Relaxed surfaces of LiSi2GeAs3 (C2/m)

Miller indices refer to the conventional cell with roughly a = 20.8 Å, b = 3.7 Å, c = 7.9 Å, beta = 96.8°. A slab's termination, or an adsorbate's site, needn't be the most stable one. Unless it was free, the lattice is the bulk crystal's, which may come from another functional.

A (100) slab (6 As, 2 Ge, 2 Li and 4 Si atoms), relaxed in r2SCAN+rVV10:
14
Lattice="3.6793 0 0 0 7.8892 0 0 0 22.8645" pbc="T T F"
Ge 0 5.364 6.927
Li 0 2.301 8.152
As 1.84 4.143 8.174
As 0 7.61 8.234
Si 1.84 7.325 9.687
Si 1.84 5.091 10.306
As 1.84 1.221 11.249
As 0 4.349 11.615
Si 0 0.479 12.559
Si 0 6.134 13.177
As 1.84 5.849 14.63
As 0 1.427 14.691
Li 1.84 3.269 14.712
Ge 1.84 0.206 15.938

A (20-1) slab (12 As, 4 Ge, 4 Li and 8 Si atoms), relaxed in r2SCAN+rVV10:
28
Lattice="3.6793 0 0 1.8396 12.2902 0 0 0 25.5991" pbc="T T F"
As 3.679 5.527 6.887
As 1.84 8.909 7.054
Li 3.679 1.093 7.428
Si 1.84 6.66 7.85
Ge 3.679 3.487 8.392
Si 3.679 9.63 8.368
As 3.679 11.961 8.554
As 1.84 3.854 10.043
Si 1.84 6.186 10.131
Ge 3.679 0.118 10.209
Si 3.679 9.121 10.631
Li 3.679 2.483 11.433
As 3.679 6.914 11.454
As 1.84 10.266 11.574
As 3.679 2.024 14.025
As 1.84 5.377 14.145
Li 1.84 9.807 14.166
Si 1.84 3.169 14.968
Ge 1.84 12.172 15.39
Si 3.679 6.104 15.468
As 3.679 8.436 15.556
As 1.84 0.329 17.046
Si 1.84 2.66 17.231
Ge 1.84 8.803 17.208
Si 3.679 5.631 17.749
Li 1.84 11.197 18.171
As 3.679 3.381 18.545
As 1.84 6.763 18.712
